Relaxed structures: TaMoRh6

In TaMoRh6, every Rh atom was replaced by Co or Pt. Each began in the structure of TaMoRh6, and the atoms and the lattice relaxed within its symmetry.

TaMoRh6 (P-6m2), relaxed in PBEsol (our DFT code):
{"group": "P-6m2", "cell": {"a": 5.452, "c": 4.352}, "sites": [["Mo", "1b", 0, 0, 0.5], ["Rh", "3j", 0.1664, 0.3328, 0], ["Rh", "3k", 0.0056, 0.5028, 0.5], ["Ta", "1e", "2/3", "1/3", 0]]}

TaMoRh6 (P-6m2), relaxed in MS1 (VASP):
{"group": "P-6m2", "cell": {"a": 5.462, "c": 4.363}, "sites": [["Mo", "1b", 0, 0, 0.5], ["Rh", "3j", 0.1667, 0.3335, 0], ["Rh", "3k", 0.0063, 0.5032, 0.5], ["Ta", "1e", "2/3", "1/3", 0]]}

TaMoPt6 (P-6m2), relaxed in PBEsol (our DFT code):
{"group": "P-6m2", "cell": {"a": 5.522, "c": 4.603}, "sites": [["Mo", "1b", 0, 0, 0.5], ["Pt", "3j", 0.1621, 0.3242, 0], ["Pt", "3k", 0.5018, 0.0037, 0.5], ["Ta", "1e", "2/3", "1/3", 0]]}

TaMoPt6 (P-6m2), relaxed in MS1 (VASP):
{"group": "P-6m2", "cell": {"a": 5.497, "c": 4.6}, "sites": [["Mo", "1b", 0, 0, 0.5], ["Pt", "3j", 0.1623, 0.3247, 0], ["Pt", "3k", 0.5014, 0.0029, 0.5], ["Ta", "1e", "2/3", "1/3", 0]]}

TaMoCo6 (P-6m2), held on the lattice of TaMoRh6, spin-polarized, relaxed in r2SCAN (our DFT code) (doubtful):
{"group": "P-6m2", "cell": {"a": 5.481, "c": 4.37}, "sites": [["Co", "3j", 0.1706, 0.3411, 0], ["Co", "3k", 0.0167, 0.5084, 0.5], ["Mo", "1b", 0, 0, 0.5], ["Ta", "1e", "2/3", "1/3", 0]]}

TaMoCo6 (P-6m2), held on the lattice of TaMoRh6, spin-polarized, relaxed in PBEsol (our DFT code):
{"group": "P-6m2", "cell": {"a": 5.452, "c": 4.352}, "sites": [["Co", "3j", 0.1697, 0.3393, 0], ["Co", "3k", 0.0191, 0.5095, 0.5], ["Mo", "1b", 0, 0, 0.5], ["Ta", "1e", "2/3", "1/3", 0]]}
